Relaxed point defects in CuLi11Na4Si8Sr8O32 (I-4)

Each is one defect in a periodic cell, named by the atoms that it adds and removes. Nearby atoms may have rearranged, and its site needn't be the most stable one. Unless it was free, the lattice is the bulk crystal's, which may come from another functional.

Sr in place of one O atom (CuLi11Na4O31Si8Sr9, charge +3, atomic moments summing to 0.4 μB), loosely relaxed in r2SCAN:
64
Lattice="5.2631 5.2631 -6.7147 5.2631 5.2631 6.7147 5.2631 -5.2631 -6.7147" pbc="T T T"
Li 7.967 -2.495 -10.115
O 11.494 1.601 -9.376
Si 10.515 2.582 -8.451
Sr 7.812 0.039 -8.373
O 9.701 1.465 -7.54
O 11.404 3.589 -7.546
O 6.123 3.792 -7.503
Na 7.666 -2.727 -6.81
Na 7.934 2.68 -6.654
O 8.843 -1.037 -5.959
O 6.885 0.768 -6.001
O 9.206 4.327 -5.851
O 14.178 4.47 -5.881
Sr 10.759 2.574 -5.18
Sr 5.302 2.372 -5.081
Si 13.04 5.375 -5.089
Sr 5.151 -2.214 -5.015
Si 7.91 -0.069 -5.025
Si 8.657 4.595 -4.385
Sr 5.447 5.328 -4.374
O 13.888 6.591 -4.361
O 8.903 0.939 -4.194
O 3.538 0.99 -4.051
O 7.245 3.87 -4.132
O 6.967 -0.967 -4.001
O 12.273 4.419 -4.005
O 8.861 6.109 -3.864
Li 10.449 -0.016 -3.377
Li 7.92 2.312 -3.265
Li 10.786 5.427 -3.253
Li 7.887 7.845 -3.344
Li 5.259 0.039 -3.184
O 9.589 3.729 -3.161
O 11.537 1.834 -2.842
O 4.367 3.69 -2.708
O 4.252 -1.741 -2.646
O 6.206 1.668 -2.649
O 11.575 7.069 -2.622
Si 10.477 2.76 -2.035
Sr 2.615 0.025 -1.848
Sr 7.82 -0.064 -1.729
Si 5.24 2.641 -1.74
Li 5.28 5.217 -1.719
Si 10.544 7.97 -1.721
Sr 8.032 5.293 -1.493
O 9.374 1.827 -1.279
O 11.188 3.817 -1.035
O 4.278 1.644 -0.871
O 6.081 3.722 -0.802
O 9.748 6.927 -0.737
Cu 10.537 0.335 -0.462
Li 5.226 -0.019 -0.143
Li 10.558 5.333 -0.1
Na 7.984 7.984 -0.061
Na 7.835 2.617 0.117
Li 5.241 5.162 0.412
O 6.718 0.797 0.607
O 8.92 4.498 0.705
O 6.934 6.153 0.655
Sr 5.167 2.518 1.673
Si 7.877 5.307 1.681
O 6.907 4.309 2.551
Li 7.817 2.713 3.329
O 4.239 3.534 4.038

Sr in place of one Li atom (CuLi10Na4O32Si8Sr9, charge +1), loosely relaxed in r2SCAN:
64
Lattice="5.2631 5.2631 -6.7147 5.2631 5.2631 6.7147 5.2631 -5.2631 -6.7147" pbc="T T T"
O 8.625 1.211 -10.878
Sr 10.526 0.003 -10.118
O 11.737 1.88 -9.276
Si 10.583 2.69 -8.423
Sr 7.754 -0.027 -8.346
O 9.674 1.516 -7.706
O 6.213 3.645 -7.543
O 6.08 -1.64 -7.436
O 11.345 3.669 -7.376
Li 5.266 0.002 -6.719
Na 7.971 2.611 -6.716
Na 13.16 2.659 -6.704
O 8.945 4.455 -6.062
O 6.913 0.808 -5.999
O 8.975 -0.894 -5.905
O 14.214 4.352 -5.685
Sr 5.221 -2.474 -5.087
Sr 5.309 2.477 -5.088
Si 7.931 -0.015 -5
Sr 10.506 2.676 -4.989
Si 7.991 5.212 -4.993
Si 13.064 5.319 -4.996
O 7.167 4.056 -4.161
O 6.979 -0.973 -4.064
O 3.551 0.977 -4.06
O 8.818 1.003 -4.059
O 12.158 4.356 -4.019
O 8.897 6.175 -4.017
Li 13.102 2.62 -3.425
Li 10.527 5.265 -3.35
Li 2.611 -2.566 -3.291
Li 5.266 0.002 -3.341
Li 7.92 2.569 -3.292
O 4.345 -1.662 -2.678
O 6.184 1.668 -2.679
O 11.518 1.724 -2.662
O 9.556 3.575 -2.663
O 11.5 6.955 -2.666
O 4.058 3.388 -2.565
Sr 2.665 0.034 -1.727
Sr 7.864 -0.03 -1.727
Si 5.21 2.578 -1.708
Si 10.513 2.627 -1.73
Si 10.542 7.901 -1.731
Sr 8.04 5.298 -1.63
O 6.119 3.753 -0.991
O 9.577 1.623 -0.826
O 4.446 1.599 -0.663
O 9.714 6.906 -0.719
Li 5.263 0.002 -0.017
Na 2.631 2.606 0.014
Na 7.82 2.658 0.001
Li 5.267 5.266 -0.016
O 6.847 0.814 0.65
O 8.883 4.46 0.717
O 6.82 6.164 0.812
O 1.576 0.915 1.034
Sr 5.285 2.591 1.725
Si 7.863 5.283 1.715
O 6.977 4.264 2.654
Li 2.692 2.65 3.291
Li 5.264 5.264 3.359
O 4.272 3.543 4.054
Cu 5.266 5.266 6.699

Cu in place of one O atom (Cu2Li11Na4O31Si8Sr8, charge +1), loosely relaxed in r2SCAN:
64
Lattice="5.2631 5.2631 -6.7147 5.2631 5.2631 6.7147 5.2631 -5.2631 -6.7147" pbc="T T T"
O 8.824 1.007 -10.794
Li 7.923 -2.591 -10.08
Li 10.531 0.061 -10.098
O 11.529 1.748 -9.35
Sr 7.899 0.062 -8.428
Si 10.517 2.626 -8.393
O 6.301 3.47 -7.617
O 6.207 -1.563 -7.502
O 9.668 1.58 -7.472
O 11.357 3.681 -7.47
Li 5.289 -0.005 -6.729
Li 10.517 5.257 -6.676
Na 7.98 2.632 -6.558
O 6.869 0.851 -5.898
O 14.098 4.277 -5.873
O 8.978 -0.846 -5.824
O 9.009 4.418 -5.823
Sr 10.59 2.629 -4.984
Sr 5.286 2.652 -5.008
Si 13.133 5.268 -4.979
Si 7.912 0.027 -4.943
Si 7.949 5.298 -4.937
Sr 5.171 -2.396 -4.823
O 3.566 0.999 -4.06
O 6.978 -0.931 -3.965
O 8.816 1.041 -4.007
O 6.999 4.3 -4.015
O 12.204 4.317 -4.006
O 8.842 6.298 -3.983
Li 7.904 -2.619 -3.356
Li 10.487 -0.006 -3.385
Li 5.25 0.154 -3.35
Li 7.915 2.654 -3.361
Li 13.118 7.881 -3.353
Li 10.512 5.247 -3.342
O 11.489 6.914 -2.818
O 11.553 1.731 -2.675
O 6.253 1.773 -2.722
O 4.247 -1.73 -2.629
O 4.254 3.585 -2.631
O 9.476 3.467 -2.505
Sr 2.679 -0.034 -1.807
Si 10.553 7.779 -1.802
Sr 7.717 0.038 -1.737
Si 10.618 2.636 -1.679
Si 5.269 2.651 -1.732
Sr 7.867 5.245 -1.679
O 4.437 1.55 -0.842
O 6.131 3.638 -0.751
O 9.71 6.781 -0.837
O 9.919 1.552 -0.59
Cu 10.185 10.04 -0.538
Na 7.996 2.615 -0.063
Na 2.773 2.734 -0.068
Na 7.905 7.85 -0.15
Li 5.263 5.262 0.025
Cu 1.057 0.891 0.488
O 6.904 0.864 0.731
O 8.925 4.43 0.759
O 6.866 6.146 0.771
Sr 5.315 2.615 1.651
Si 7.893 5.285 1.703
O 6.99 4.274 2.648
O 4.273 3.58 4.15

Cu in place of one O atom (Cu2Li11Na4O31Si8Sr8, charge +3), loosely relaxed in r2SCAN:
64
Lattice="5.2631 5.2631 -6.7147 5.2631 5.2631 6.7147 5.2631 -5.2631 -6.7147" pbc="T T T"
O 9.007 0.965 -10.975
O 11.632 1.687 -9.345
Si 10.545 2.603 -8.496
Sr 7.841 0.034 -8.389
O 9.721 1.465 -7.624
O 11.306 3.67 -7.526
O 6.177 3.786 -7.472
Na 7.76 -2.62 -6.936
Na 13.142 2.634 -6.946
Li 5.297 0.092 -6.746
Na 7.957 2.646 -6.717
Li 10.528 5.275 -6.69
O 14.061 4.357 -6.09
O 8.848 -0.941 -5.981
O 6.859 0.858 -5.935
O 9.117 4.289 -5.773
Sr 10.715 2.545 -5.157
Sr 5.185 2.598 -5.09
Si 13.159 5.263 -5.07
Sr 5.221 -2.395 -5.041
Si 7.89 -0.025 -5.014
Cu 5.495 5.381 -4.399
Si 8.572 4.692 -4.339
O 3.539 0.993 -4.056
O 8.846 0.965 -4.112
O 7.017 4.278 -4.077
O 6.979 -1 -4.039
O 12.287 4.349 -4.026
O 9.007 6.151 -3.831
Li 10.463 0.011 -3.365
Li 5.283 0.062 -3.364
Li 7.757 2.39 -3.411
Li 13.165 2.702 -3.397
Li 10.847 5.48 -3.322
Li 7.939 7.859 -3.346
O 9.377 3.636 -3.071
O 4.283 -1.777 -2.754
O 11.469 1.805 -2.818
O 6.184 1.694 -2.672
O 4.184 3.556 -2.626
O 11.651 7.095 -2.614
Li 5.281 5.205 -2.106
Si 10.432 2.732 -1.979
Sr 2.68 -0.033 -1.876
Sr 7.795 -0.038 -1.749
Si 5.196 2.617 -1.731
Si 10.587 7.973 -1.718
Sr 8.005 5.32 -1.476
O 11.193 3.823 -1.052
O 9.54 1.743 -1.011
O 6.061 3.752 -0.884
O 4.35 1.592 -0.761
O 9.769 6.936 -0.755
Cu 10.436 0.127 -0.337
Na 7.808 2.665 0.002
Li 5.234 5.206 0.175
O 8.949 4.444 0.739
O 6.924 6.116 0.684
O 6.829 0.921 0.824
Sr 5.208 2.638 1.695
Si 7.903 5.279 1.69
O 6.966 4.277 2.592
Li 7.916 2.628 3.269
O 4.293 3.571 4.054

Cu in place of one O atom (Cu2Li11Na4O31Si8Sr8, charge -1), loosely relaxed in r2SCAN:
64
Lattice="5.2631 5.2631 -6.7147 5.2631 5.2631 6.7147 5.2631 -5.2631 -6.7147" pbc="T T T"
O 8.755 1.002 -10.75
Li 10.577 0.083 -10.151
O 11.538 1.718 -9.338
Sr 7.845 0.046 -8.375
Si 10.49 2.616 -8.43
O 9.624 1.573 -7.523
O 6.396 3.414 -7.538
O 11.326 3.655 -7.497
O 5.994 -1.679 -7.396
Li 5.256 0.005 -6.672
Li 10.519 5.254 -6.698
Na 8.06 2.639 -6.38
O 8.905 -0.897 -5.994
O 6.844 0.822 -5.923
O 13.842 4.265 -5.924
O 9.266 4.344 -5.649
Sr 5.307 2.846 -5.143
Si 7.916 -0.02 -5.025
Sr 5.244 -2.474 -4.903
Sr 10.719 2.602 -4.936
Si 13.034 5.252 -4.891
Si 8.214 5.269 -4.803
O 3.502 1.038 -4.086
O 8.87 0.985 -4.142
O 7.044 -1.004 -4.029
O 7.154 4.254 -3.963
O 12.251 4.271 -3.848
O 8.998 6.24 -3.732
Li 5.168 0.194 -3.415
Li 10.615 5.259 -3.36
Li 2.702 2.655 -3.314
Li 7.914 7.814 -3.335
Li 13.119 7.875 -3.323
Li 10.441 0.027 -3.214
Li 8.04 2.563 -3.236
O 6.239 1.739 -2.815
O 9.697 3.673 -2.799
O 11.516 6.934 -2.761
O 4.255 -1.721 -2.681
O 4.285 3.603 -2.667
O 11.519 1.703 -2.611
Sr 2.573 -0.07 -1.751
Sr 7.705 -0.059 -1.805
Si 5.283 2.618 -1.802
Si 10.453 2.65 -1.767
Sr 7.975 5.14 -1.665
Si 10.607 7.826 -1.725
O 9.141 1.779 -1.273
O 4.424 1.505 -0.954
O 6.132 3.584 -0.788
O 9.732 6.826 -0.765
Na 2.669 2.63 -0.198
Na 7.864 7.795 -0.243
Li 5.254 5.229 -0.055
Cu 9.857 0.364 0.066
Na 7.817 2.586 0.218
Cu 1.317 0.665 0.706
O 6.861 6.078 0.704
O 8.922 4.403 0.806
O 6.703 0.858 0.943
Si 7.87 5.277 1.704
Sr 5.183 2.638 1.757
O 6.955 4.277 2.647
O 4.314 3.564 4.152

Cu in place of one O atom (Cu2Li11Na4O31Si8Sr8, charge -3), loosely relaxed in r2SCAN:
64
Lattice="5.2631 5.2631 -6.7147 5.2631 5.2631 6.7147 5.2631 -5.2631 -6.7147" pbc="T T T"
O 8.709 1.033 -10.835
Li 13.01 2.512 -10.064
O 11.435 1.658 -9.294
Sr 7.752 0.356 -8.504
Si 10.483 2.648 -8.398
O 6.863 3 -8.204
O 11.391 3.698 -7.538
O 9.623 1.687 -7.389
Na 7.984 -2.209 -7.233
Li 10.497 5.196 -6.726
Li 5.366 0.075 -6.648
Na 7.919 2.791 -6.373
O 8.945 -0.785 -5.872
O 13.971 4.224 -5.905
O 6.863 0.913 -5.77
O 9.137 4.468 -5.597
Sr 5.182 -2.584 -4.954
Sr 10.609 2.585 -4.958
Si 13.054 5.224 -4.984
Si 7.897 -0.003 -4.891
Sr 5.24 2.645 -4.898
Si 7.892 5.229 -4.744
O 3.487 1.05 -3.965
O 12.244 4.246 -3.973
O 6.971 -0.982 -3.944
O 8.835 0.946 -3.938
O 7.045 4.109 -3.797
O 8.729 6.136 -3.62
Li 10.46 5.074 -3.474
Li 13.104 2.685 -3.298
Li 5.405 5.239 -3.296
Li 5.289 -0.011 -3.249
Li 8.036 2.548 -3.193
O 11.254 6.751 -3.155
O 9.674 3.485 -2.883
O 4.271 -1.696 -2.668
O 6.217 1.684 -2.673
O 11.47 1.687 -2.749
O 4.241 3.581 -2.56
Si 10.659 7.719 -1.962
Sr 2.521 0.014 -1.731
Si 5.279 2.611 -1.699
Si 10.55 2.64 -1.674
Sr 7.952 0.102 -1.593
Sr 8.162 4.929 -1.574
O 11.321 4.012 -1.053
O 9.15 2.142 -0.903
O 4.416 1.54 -0.817
O 9.898 6.869 -0.789
O 6.112 3.617 -0.719
Na 7.958 7.809 -0.371
Li 5.281 5.267 -0.007
Cu 10.445 10.168 -0.009
Cu 1.464 1.087 0.48
Na 7.691 2.732 0.565
O 6.948 6.172 0.706
O 6.765 0.777 0.759
O 9.036 4.53 0.876
Sr 4.853 2.388 1.604
Si 7.906 5.341 1.731
O 6.947 4.27 2.526
Li 5.229 5.203 3.385
Li 7.712 2.756 3.454
O 4.329 3.534 4.101

Cu in place of one O atom (Cu2Li11Na4O31Si8Sr8, charge +2, atomic moments summing to 0.7 μB), loosely relaxed in r2SCAN:
64
Lattice="5.2631 5.2631 -6.7147 5.2631 5.2631 6.7147 5.2631 -5.2631 -6.7147" pbc="T T T"
O 8.784 1.023 -10.754
Li 10.439 0.076 -9.98
O 11.522 1.705 -9.373
Sr 7.946 0.03 -8.373
Si 10.52 2.624 -8.433
O 9.679 1.58 -7.491
O 11.364 3.648 -7.483
O 6.114 3.778 -7.47
Na 7.701 -2.626 -6.825
Na 7.903 2.678 -6.713
Na 13.154 2.68 -6.681
Li 10.515 5.26 -6.677
O 8.832 -0.897 -6.001
O 14.121 4.487 -6.007
O 6.829 0.899 -5.888
O 9.135 4.274 -5.71
Cu 6.724 5.531 -5.453
Sr 10.66 2.448 -5.143
Si 7.859 -0.023 -5.009
Sr 5.206 2.685 -5.025
Si 13.121 5.301 -4.985
Sr 5.145 -2.532 -4.901
Si 8.685 4.652 -4.227
O 6.951 -1.028 -4.062
O 8.817 0.93 -4.065
O 3.511 1.022 -4.082
O 7.106 4.261 -3.975
O 12.262 4.266 -4.041
O 9.075 6.129 -3.738
Li 5.252 0.064 -3.411
Li 13.16 2.697 -3.366
Li 10.443 -0.023 -3.345
Li 7.786 2.373 -3.331
Li 7.89 7.831 -3.339
Li 13.114 7.894 -3.341
Li 10.897 5.453 -3.232
O 9.44 3.61 -3.054
O 11.467 1.768 -2.797
O 4.255 -1.713 -2.653
O 6.169 1.668 -2.671
O 4.267 3.573 -2.686
O 11.617 7.059 -2.519
Si 10.458 2.728 -1.959
Sr 2.633 0.018 -1.858
Sr 7.762 -0.066 -1.748
Si 5.202 2.616 -1.721
Si 10.519 7.94 -1.681
Sr 7.834 5.329 -1.472
O 9.466 1.764 -1.078
O 11.225 3.829 -1.061
O 4.294 1.598 -0.795
O 6.082 3.626 -0.775
O 9.674 6.946 -0.701
Cu 10.405 0.184 -0.358
Li 5.205 5.189 -0.026
Li 10.529 5.338 -0.009
Na 7.829 2.618 0.08
O 6.889 6.062 0.692
O 8.941 4.409 0.773
O 6.77 0.898 0.862
Sr 5.184 2.652 1.677
Si 7.891 5.253 1.703
O 6.959 4.266 2.631
O 4.262 3.551 4.06

Cu in place of one O atom (Cu2Li11Na4O31Si8Sr8, charge -2, atomic moments summing to 0.4 μB), loosely relaxed in r2SCAN:
64
Lattice="5.2631 5.2631 -6.7147 5.2631 5.2631 6.7147 5.2631 -5.2631 -6.7147" pbc="T T T"
O 8.737 1.016 -10.739
Li 10.608 0.124 -10.193
O 11.509 1.716 -9.302
Sr 7.832 0.078 -8.393
Si 10.482 2.615 -8.384
O 6.449 3.284 -7.685
O 9.625 1.57 -7.471
O 11.35 3.65 -7.476
O 5.99 -1.603 -7.44
Na 7.9 -2.578 -6.921
Li 5.257 0.036 -6.676
Li 10.535 5.225 -6.695
Na 8.081 2.699 -6.384
O 8.889 -0.865 -5.98
O 6.855 0.87 -5.914
O 13.898 4.288 -5.938
O 9.374 4.318 -5.565
Sr 5.382 2.921 -5.206
Si 7.9 0.005 -5.005
Sr 10.733 2.551 -4.898
Si 13.056 5.251 -4.908
Sr 5.184 -2.382 -4.847
Si 8.207 5.21 -4.823
O 3.499 1.034 -4.092
O 8.874 0.974 -4.104
O 6.996 -0.937 -4.001
O 7.172 4.202 -3.914
O 12.285 4.241 -3.883
O 8.975 6.172 -3.707
Li 10.59 5.188 -3.45
Li 7.827 7.731 -3.473
Li 5.148 0.245 -3.354
Li 2.738 2.65 -3.318
Li 13.063 7.89 -3.294
Li 10.446 -0.018 -3.228
Li 8.055 2.547 -3.201
O 11.464 6.857 -2.873
O 6.245 1.733 -2.763
O 9.705 3.639 -2.814
O 4.296 3.616 -2.66
O 4.218 -1.715 -2.594
O 11.527 1.699 -2.588
Sr 7.752 -0.081 -1.786
Si 5.281 2.629 -1.781
Si 10.458 2.654 -1.751
Si 10.588 7.758 -1.818
Sr 2.508 -0.064 -1.671
Sr 7.979 5.129 -1.677
O 9.136 1.8 -1.253
O 4.404 1.529 -0.93
O 6.116 3.59 -0.752
O 9.726 6.808 -0.801
Na 7.89 7.799 -0.229
Li 5.25 5.227 -0.039
Cu 9.95 0.4 0.067
Na 7.812 2.595 0.238
O 6.854 6.092 0.7
Cu 1.372 0.81 0.793
O 8.901 4.436 0.761
O 6.726 0.838 0.908
Sr 5.111 2.571 1.703
Si 7.862 5.282 1.693
O 6.944 4.265 2.615
O 4.299 3.52 4.088

Cu in place of one O atom (Cu2Li11Na4O31Si8Sr8, charge -4, atomic moments summing to 0.4 μB), loosely relaxed in r2SCAN:
64
Lattice="5.2631 5.2631 -6.7147 5.2631 5.2631 6.7147 5.2631 -5.2631 -6.7147" pbc="T T T"
O 8.635 1.1 -10.817
Li 13.002 2.491 -10.084
Li 7.872 -2.565 -10.009
O 11.449 1.673 -9.267
Sr 7.736 0.356 -8.489
Si 10.493 2.653 -8.369
O 6.917 2.95 -8.223
O 6.057 -1.269 -7.71
O 11.413 3.698 -7.522
O 9.636 1.686 -7.366
Na 7.956 -2.283 -7.193
Li 10.511 5.191 -6.74
Li 5.352 0.084 -6.646
Na 7.934 2.785 -6.348
O 8.927 -0.804 -5.886
O 6.867 0.911 -5.77
O 13.895 4.194 -5.846
O 9.214 4.436 -5.595
Sr 5.145 -2.509 -4.902
Si 7.902 -0.004 -4.895
Sr 10.644 2.592 -4.926
Sr 5.253 2.68 -4.918
Si 13.023 5.247 -4.947
Si 7.915 5.209 -4.826
O 8.862 0.936 -3.956
O 3.494 1.049 -3.976
O 6.974 -0.966 -3.932
O 7.115 4.055 -3.855
O 12.236 4.281 -3.906
O 8.707 6.126 -3.669
Li 10.451 5.084 -3.495
Li 5.487 5.313 -3.487
Li 5.294 0.023 -3.21
Li 8.084 2.528 -3.165
O 11.225 6.758 -3.143
O 9.729 3.492 -2.875
O 6.248 1.695 -2.682
O 11.499 1.683 -2.721
O 4.282 -1.676 -2.623
O 4.266 3.582 -2.599
Si 10.661 7.755 -1.944
Sr 2.507 -0.001 -1.686
Si 5.295 2.624 -1.723
Sr 7.977 0.078 -1.587
Si 10.551 2.612 -1.626
Sr 8.17 4.9 -1.622
O 9.051 2.178 -0.985
O 4.434 1.541 -0.857
O 9.895 6.863 -0.799
O 6.109 3.629 -0.728
Na 7.971 7.796 -0.384
Li 5.278 5.269 -0.016
Cu 10.353 10.166 0.036
Cu 1.356 1.056 0.533
Na 7.679 2.731 0.564
O 6.933 6.182 0.713
O 6.738 0.781 0.775
O 9.012 4.55 0.837
Sr 4.843 2.37 1.609
Si 7.901 5.35 1.723
O 6.955 4.265 2.516
Li 5.239 5.188 3.402
Li 7.692 2.749 3.457
O 4.312 3.499 4.021

Cu in place of one Si atom (Cu2Li11Na4O32Si7Sr8, charge -3), loosely relaxed in r2SCAN:
64
Lattice="5.2631 5.2631 -6.7147 5.2631 5.2631 6.7147 5.2631 -5.2631 -6.7147" pbc="T T T"
O 8.79 0.982 -10.75
O 11.484 1.7 -9.46
Si 10.545 2.634 -8.48
Sr 7.903 0.03 -8.431
O 6.094 -1.52 -7.59
O 11.538 3.625 -7.634
O 9.712 1.579 -7.532
O 6.183 3.49 -7.44
Na 7.895 -2.555 -6.767
Na 7.939 2.587 -6.57
O 9.212 4.253 -6.254
Cu 5.224 5.219 -6.339
O 8.955 -0.827 -5.937
O 6.839 0.803 -5.932
O 14.108 4.322 -5.915
Sr 10.502 2.713 -5.055
Sr 5.293 -2.658 -5.026
Si 7.902 -0.009 -4.99
Sr 5.3 2.603 -4.976
Cu 7.942 5.231 -5.034
Si 13.131 5.263 -4.971
O 8.79 1.024 -4.072
O 7.022 -1.02 -4.046
O 3.538 1.002 -3.983
O 12.226 4.274 -4.037
O 6.735 4.046 -3.836
O 9.032 6.46 -3.823
Li 5.298 5.215 -3.44
Li 10.491 5.305 -3.421
Li 2.639 -2.574 -3.326
Li 5.183 -0.026 -3.297
Li 7.863 2.636 -3.341
Li 7.935 7.889 -3.345
O 9.597 3.605 -2.83
O 4.271 -1.707 -2.674
O 11.489 1.703 -2.654
O 11.594 6.983 -2.683
O 6.193 1.61 -2.613
O 4.161 3.496 -2.612
Sr 7.894 5.242 -2.044
Si 10.492 2.69 -1.796
Sr 7.961 0.024 -1.71
Si 5.251 2.637 -1.719
Si 10.552 7.846 -1.743
Sr 2.61 -0.025 -1.379
O 9.433 1.818 -0.926
O 9.661 6.8 -0.854
O 6.119 3.707 -0.836
O 4.432 1.65 -0.706
Li 5.333 0.009 -0.086
Li 5.328 5.277 -0.014
Li 10.473 5.255 -0.038
Na 7.92 7.781 -0.042
Na 7.816 2.753 0.107
O 1.396 1.097 0.457
O 6.889 0.868 0.774
O 8.971 4.431 0.882
O 6.847 6.129 0.876
Sr 5.199 2.575 1.706
Si 7.898 5.268 1.792
O 6.97 4.235 2.672
Li 5.365 5.279 3.38
Li 7.853 7.829 3.399
O 4.358 3.64 4.105

Cu in place of one Si atom (Cu2Li11Na4O32Si7Sr8, charge -2, atomic moments summing to 1 μB), relaxed in r2SCAN:
64
Lattice="5.2631 5.2631 -6.7147 5.2631 5.2631 6.7147 5.2631 -5.2631 -6.7147" pbc="T T T"
O 8.794 0.983 -10.755
O 11.502 1.707 -9.449
Si 10.548 2.638 -8.482
Sr 7.897 0.027 -8.413
O 6.093 -1.546 -7.571
O 11.496 3.651 -7.614
O 9.707 1.598 -7.526
O 6.198 3.523 -7.471
Na 7.892 -2.579 -6.766
Na 7.953 2.61 -6.597
Cu 5.219 5.209 -6.389
O 9.166 4.36 -6.178
O 8.949 -0.837 -5.94
O 6.844 0.826 -5.933
O 14.102 4.326 -5.923
Sr 5.291 -2.672 -5.052
Sr 10.527 2.699 -5.053
Si 7.901 -0.004 -4.997
Sr 5.277 2.617 -4.968
Cu 7.935 5.186 -4.998
Si 13.129 5.262 -4.97
O 7.018 -1.02 -4.055
O 8.79 1.03 -4.076
O 3.534 1.001 -3.989
O 12.232 4.269 -4.028
O 9.004 6.352 -3.851
O 6.755 4.157 -3.835
Li 5.268 5.247 -3.387
Li 10.512 5.284 -3.381
Li 7.936 7.867 -3.354
Li 2.638 -2.595 -3.34
Li 5.205 -0.021 -3.323
Li 7.863 2.657 -3.336
O 9.58 3.598 -2.81
O 4.274 -1.707 -2.683
O 11.487 1.703 -2.665
O 11.579 6.969 -2.688
O 6.201 1.649 -2.641
O 4.176 3.513 -2.616
Sr 7.901 5.245 -1.898
Si 10.488 2.678 -1.79
Sr 7.953 0.02 -1.72
Si 5.249 2.641 -1.717
Si 10.558 7.851 -1.743
Sr 2.611 -0.005 -1.507
O 9.463 1.777 -0.905
O 6.124 3.695 -0.821
O 9.67 6.817 -0.837
O 4.426 1.637 -0.725
Li 5.338 0.022 -0.087
Na 7.907 7.809 -0.062
Li 5.31 5.27 -0.002
Li 10.495 5.263 -0.02
Na 7.829 2.722 0.109
O 1.47 0.99 0.5
O 6.874 0.865 0.785
O 8.967 4.431 0.859
O 6.855 6.132 0.85
Sr 5.21 2.572 1.71
Si 7.897 5.268 1.775
O 6.971 4.237 2.663
Li 5.338 5.268 3.357
Li 7.858 7.855 3.389
O 4.338 3.599 4.08

Si in place of one O atom (CuLi11Na4O31Si9Sr8, charge +2), loosely relaxed in r2SCAN:
64
Lattice="5.2631 5.2631 -6.7147 5.2631 5.2631 6.7147 5.2631 -5.2631 -6.7147" pbc="T T T"
Cu 10.427 0.108 -13.113
O 8.604 1.106 -10.856
Li 7.924 -2.592 -10.069
Li 7.854 2.597 -10.01
O 11.487 1.524 -9.919
Li 9.864 0.186 -9.733
Si 10.556 2.521 -8.745
Sr 7.758 -0.122 -8.249
O 9.746 1.356 -7.959
O 11.555 3.411 -7.863
O 6.038 -1.646 -7.379
O 6.105 3.77 -7.397
Na 7.994 2.592 -6.883
Li 10.472 -0.035 -6.766
O 9.19 4.318 -5.985
O 8.885 -0.886 -5.946
O 6.875 0.896 -5.918
O 13.977 4.317 -5.904
Sr 4.962 -2.319 -5.14
Si 7.885 -0.006 -4.983
Sr 5.244 2.7 -5.02
Si 13.007 5.267 -4.989
Si 8.506 5.286 -4.911
Sr 10.577 2.594 -4.846
Si 6.379 5.757 -4.691
O 6.956 -1.012 -4.067
O 3.519 1.016 -4.13
O 7.287 4.375 -4.055
O 8.822 0.959 -4.028
O 12.174 4.302 -3.94
O 9.315 6.19 -3.867
Li 5.326 0.087 -3.352
Li 7.917 2.535 -3.309
Li 10.752 5.318 -3.143
O 4.287 -1.72 -2.801
O 6.246 1.741 -2.679
O 4.247 3.586 -2.697
O 11.535 1.725 -2.597
O 9.502 3.515 -2.607
O 11.666 7.032 -2.42
Sr 2.605 -0.02 -1.829
Sr 7.941 -0.068 -1.709
Si 5.214 2.641 -1.749
Si 10.498 2.605 -1.676
Sr 7.927 5.241 -1.624
Si 10.553 7.954 -1.649
O 4.311 1.575 -0.873
O 9.6 1.574 -0.771
O 6.066 3.652 -0.784
O 9.647 6.931 -0.745
Li 5.325 -0.054 -0.216
Na 7.788 2.547 -0.068
Li 10.479 5.401 0.026
Na 2.55 2.507 0.129
Na 7.84 7.805 0.062
O 8.747 4.497 0.618
O 6.721 0.777 0.707
O 6.69 6.126 0.827
Sr 5.361 2.699 1.665
Si 7.801 5.303 1.691
O 6.992 4.268 2.68
Li 2.757 2.716 3.3
Li 5.237 5.227 3.369
O 4.349 3.562 4.03

Si in place of one O atom (CuLi11Na4O31Si9Sr8, charge +4), loosely relaxed in r2SCAN:
64
Lattice="5.2631 5.2631 -6.7147 5.2631 5.2631 6.7147 5.2631 -5.2631 -6.7147" pbc="T T T"
O 8.798 1.055 -10.739
Li 10.46 0.06 -10.033
Li 7.881 2.618 -10.027
O 11.594 1.716 -9.348
Sr 8.036 -0.024 -8.427
Si 10.578 2.609 -8.403
O 9.761 1.528 -7.488
O 11.353 3.66 -7.41
O 6.329 3.619 -7.059
Na 7.635 -2.646 -6.985
Na 7.983 2.316 -6.65
Na 13.207 2.778 -6.536
O 14.239 4.669 -6.066
O 8.789 -1.007 -6.041
O 8.543 4.573 -5.974
Si 6.749 4.886 -6.04
O 6.753 0.72 -5.805
Sr 10.667 2.478 -5.239
Si 7.89 -0.125 -4.992
Si 13.153 5.362 -5.013
Sr 5.163 2.458 -4.904
Sr 5.225 -2.474 -4.775
O 6.846 4.487 -4.347
Si 8.528 4.771 -4.311
O 8.904 0.893 -4.195
O 12.306 4.247 -4.159
O 3.513 0.977 -4.044
O 7.09 -1.088 -3.919
O 9.027 6.173 -3.775
Li 10.492 0.027 -3.368
Li 13.145 2.71 -3.401
O 9.263 3.613 -3.375
Li 5.395 0.014 -3.308
Li 7.944 2.164 -3.222
Li 7.987 7.857 -3.222
Li 10.917 5.434 -3.079
O 11.429 1.83 -2.872
O 6.236 1.677 -2.66
O 4.294 3.544 -2.73
O 4.319 -1.722 -2.623
O 11.71 7.092 -2.341
Si 10.378 2.82 -2.145
Sr 2.71 0.024 -2.003
Sr 7.855 -0.098 -1.664
Si 5.234 2.623 -1.731
Si 10.62 7.957 -1.507
O 11.069 4.06 -1.407
Sr 7.864 5.354 -1.393
O 9.319 1.931 -1.3
O 4.303 1.598 -0.839
O 6.089 3.652 -0.788
O 9.684 6.998 -0.603
Li 5.288 0.105 -0.074
Cu 10.332 0.738 -0.081
Li 10.526 5.323 -0.055
Li 5.212 5.157 0.016
Na 7.834 2.665 0.102
O 6.924 6.081 0.723
O 6.776 0.931 0.838
O 8.992 4.405 0.781
Sr 5.21 2.679 1.689
Si 7.919 5.226 1.699
O 6.992 4.23 2.615
O 4.484 3.689 4.271
